Relaxed structures from a DFT study of a neutral N atom on Si's site in Cl-covered Si(001)-2×1

They can include metastable forms and reference structures, such as a clean host or a free molecule. Learned potentials proposed many of the starting structures, and made any amorphous part.

A slab (Cl16H32NSi223, net moment 1 μB), relaxed in r2SCAN+rVV10 with the first 64 atoms held:
272
Lattice="15.3748 0 0 0 15.3748 0 0 0 32.5" pbc="T T F"
H 1.133 1.922 6
H 2.711 1.922 6
H 4.977 1.922 6
H 6.554 1.922 6
H 8.82 1.922 6
H 10.398 1.922 6
H 12.664 1.922 6
H 14.242 1.922 6
H 1.133 5.766 6
H 2.711 5.766 6
H 4.977 5.766 6
H 6.554 5.766 6
H 8.82 5.766 6
H 10.398 5.766 6
H 12.664 5.766 6
H 14.242 5.766 6
H 1.133 9.609 6
H 2.711 9.609 6
H 4.977 9.609 6
H 6.554 9.609 6
H 8.82 9.609 6
H 10.398 9.609 6
H 12.664 9.609 6
H 14.242 9.609 6
H 1.133 13.453 6
H 2.711 13.453 6
H 4.977 13.453 6
H 6.554 13.453 6
H 8.82 13.453 6
H 10.398 13.453 6
H 12.664 13.453 6
H 14.242 13.453 6
Si 0 1.922 6.968
Si 3.844 1.922 6.968
Si 7.687 1.922 6.968
Si 11.531 1.922 6.968
Si 0 5.766 6.968
Si 3.844 5.766 6.968
Si 7.687 5.766 6.968
Si 11.531 5.766 6.968
Si 0 9.609 6.968
Si 3.844 9.609 6.968
Si 7.687 9.609 6.968
Si 11.531 9.609 6.968
Si 0 13.453 6.968
Si 3.844 13.453 6.968
Si 7.687 13.453 6.968
Si 11.531 13.453 6.968
Si 0 0 8.327
Si 3.844 0 8.327
Si 7.687 0 8.327
Si 11.531 0 8.327
Si 0 3.844 8.327
Si 3.844 3.844 8.327
Si 7.687 3.844 8.327
Si 11.531 3.844 8.327
Si 0 7.687 8.327
Si 3.844 7.687 8.327
Si 7.687 7.687 8.327
Si 11.531 7.687 8.327
Si 0 11.531 8.327
Si 3.844 11.531 8.327
Si 7.687 11.531 8.327
Si 11.531 11.531 8.327
Si 5.766 -0.001 9.687
Si 9.609 -0.001 9.682
Si 13.452 -0.001 9.687
Si 1.922 3.844 9.682
Si 5.766 3.844 9.686
Si 9.609 3.844 9.68
Si 13.452 3.844 9.686
Si 1.922 7.688 9.682
Si 5.766 7.687 9.686
Si 9.609 7.687 9.68
Si 13.452 7.688 9.686
Si 1.922 11.535 9.685
Si 5.766 11.531 9.686
Si 9.609 11.532 9.682
Si 13.452 11.532 9.687
Si 1.922 15.371 9.685
Si 1.922 1.92 11.037
Si 5.767 1.922 11.045
Si 9.609 1.922 11.035
Si 13.451 1.922 11.045
Si 1.922 5.766 11.039
Si 5.767 5.766 11.045
Si 9.61 5.766 11.035
Si 13.452 5.766 11.046
Si 1.922 9.611 11.037
Si 5.767 9.609 11.045
Si 9.61 9.609 11.035
Si 13.451 9.609 11.045
Si 5.768 13.453 11.048
Si 9.609 13.453 11.041
Si 13.451 13.453 11.049
Si 1.922 13.453 11.054
Si 0.004 1.921 12.397
Si 3.84 1.921 12.397
Si 7.695 1.922 12.399
Si 11.524 1.923 12.399
Si 0.003 5.765 12.4
Si 3.841 5.766 12.4
Si 7.694 5.765 12.398
Si 11.525 5.766 12.399
Si 0.004 9.61 12.397
Si 3.841 9.61 12.397
Si 7.695 9.609 12.398
Si 11.524 9.609 12.399
Si 3.849 13.453 12.413
Si 7.693 13.452 12.406
Si 11.525 13.453 12.407
Si 15.369 13.453 12.413
Si 3.847 0.008 13.766
Si 7.699 0.004 13.762
Si 11.52 0.005 13.762
Si 15.372 0.007 13.766
Si 0.006 3.841 13.755
Si 3.838 3.841 13.755
Si 7.699 3.844 13.757
Si 11.52 3.845 13.757
Si 0.006 7.69 13.755
Si 3.839 7.691 13.755
Si 7.699 7.687 13.757
Si 11.52 7.687 13.758
Si 3.847 11.524 13.766
Si 7.699 11.526 13.763
Si 11.52 11.527 13.762
Si 15.372 11.523 13.766
Si 1.922 0 15.125
Si 5.779 0.017 15.116
Si 9.609 0.004 15.142
Si 13.439 0.017 15.116
Si 1.922 3.841 15.125
Si 5.769 3.842 15.096
Si 9.61 3.846 15.137
Si 13.45 3.842 15.097
Si 1.922 7.69 15.125
Si 5.769 7.689 15.097
Si 9.61 7.685 15.137
Si 13.45 7.689 15.096
Si 1.922 11.531 15.125
Si 5.779 11.514 15.116
Si 9.609 11.526 15.142
Si 13.44 11.514 15.116
Si 5.763 5.766 16.439
Si 13.456 5.766 16.439
Si 5.769 13.453 16.442
Si 13.45 13.453 16.442
Si 1.922 1.918 16.488
Si 5.79 1.945 16.479
Si 9.61 1.929 16.51
Si 13.429 1.945 16.48
Si 1.922 5.766 16.483
Si 9.61 5.766 16.505
Si 1.922 9.613 16.488
Si 5.791 9.587 16.479
Si 9.61 9.602 16.51
Si 13.429 9.587 16.479
Si 1.922 13.453 16.487
Si 9.609 13.453 16.501
Si 3.869 1.92 17.823
Si 15.35 1.921 17.823
Si 3.867 5.765 17.815
Si 7.651 5.766 17.827
Si 11.568 5.765 17.827
Si 15.353 5.766 17.816
Si 3.869 9.61 17.823
Si 15.35 9.611 17.823
Si 3.87 13.453 17.817
Si 7.658 13.453 17.827
Si 11.561 13.453 17.828
Si 15.349 13.453 17.817
Si 7.695 1.959 17.882
Si 11.524 1.958 17.882
Si 7.695 9.573 17.882
Si 11.524 9.573 17.882
Si 7.645 0.001 19.187
Si 11.574 0.001 19.187
Si 3.873 3.844 19.17
Si 15.346 3.844 19.17
Si 3.874 7.687 19.17
Si 15.346 7.687 19.17
Si 3.884 11.535 19.176
Si 7.645 11.53 19.187
Si 11.574 11.53 19.187
Si 15.335 11.536 19.176
Si 3.884 15.37 19.177
Si 15.335 15.371 19.177
Si 7.69 3.905 19.255
Si 11.529 3.904 19.255
Si 7.69 7.627 19.255
Si 11.529 7.627 19.255
Si 9.61 0.019 20.443
Si 1.922 11.533 20.446
Si 9.61 11.512 20.443
Si 1.922 15.373 20.446
Si 1.922 3.85 20.456
Si 1.922 7.681 20.456
Si 5.749 3.841 20.599
Si 13.47 3.841 20.599
Si 9.609 4.101 20.632
Si 9.61 7.431 20.632
Si 5.75 7.69 20.599
Si 13.47 7.69 20.599
Si 5.758 11.537 20.621
Si 13.461 11.537 20.622
Si 5.758 15.369 20.621
Si 13.461 15.369 20.621
Si 9.609 2 21.729
N 9.61 5.764 21.691
Si 9.61 9.532 21.729
Si 1.922 1.92 21.773
Si 1.922 5.765 21.795
Si 1.922 9.611 21.772
Si 1.922 13.453 21.775
Si 9.61 13.453 21.777
Si 5.75 1.921 21.995
Si 13.469 1.921 21.996
Si 5.834 5.765 21.951
Si 13.386 5.765 21.952
Si 5.751 9.61 21.995
Si 13.469 9.61 21.995
Si 5.765 13.453 22.023
Si 13.454 13.453 22.023
Si 8.047 5.764 22.899
Si 11.173 5.765 22.899
Si 7.78 1.9 23.197
Si 11.439 1.9 23.197
Si 7.78 9.631 23.197
Si 11.439 9.631 23.197
Si 0.097 1.923 23.261
Si 3.747 1.923 23.261
Si 0.039 5.765 23.264
Si 3.805 5.765 23.264
Si 0.097 9.608 23.261
Si 3.747 9.608 23.26
Si 0.097 13.453 23.263
Si 3.747 13.453 23.263
Si 7.784 13.452 23.266
Si 11.435 13.453 23.266
Si 8.426 3.863 24.26
Si 10.793 3.863 24.259
Si 8.426 7.667 24.258
Si 10.793 7.667 24.259
Si 0.714 0.001 24.476
Si 3.131 0.001 24.476
Si 8.403 0.012 24.453
Si 10.815 0.012 24.453
Si 0.709 3.853 24.468
Si 3.135 3.854 24.468
Si 0.71 7.678 24.468
Si 3.135 7.678 24.468
Si 0.714 11.53 24.476
Si 3.131 11.53 24.476
Si 8.403 11.519 24.453
Si 10.816 11.519 24.453
Cl 7.585 4.054 26.128
Cl 11.634 4.053 26.128
Cl 7.585 7.475 26.127
Cl 11.634 7.479 26.127
Cl 0.008 -0.001 26.41
Cl 3.836 -0.001 26.41
Cl 7.691 0.061 26.385
Cl 11.526 0.061 26.385
Cl 0.041 3.833 26.415
Cl 3.803 3.833 26.415
Cl 0.042 7.698 26.415
Cl 3.804 7.698 26.415
Cl 0.008 11.532 26.41
Cl 3.836 11.532 26.41
Cl 7.692 11.469 26.385
Cl 11.527 11.47 26.385
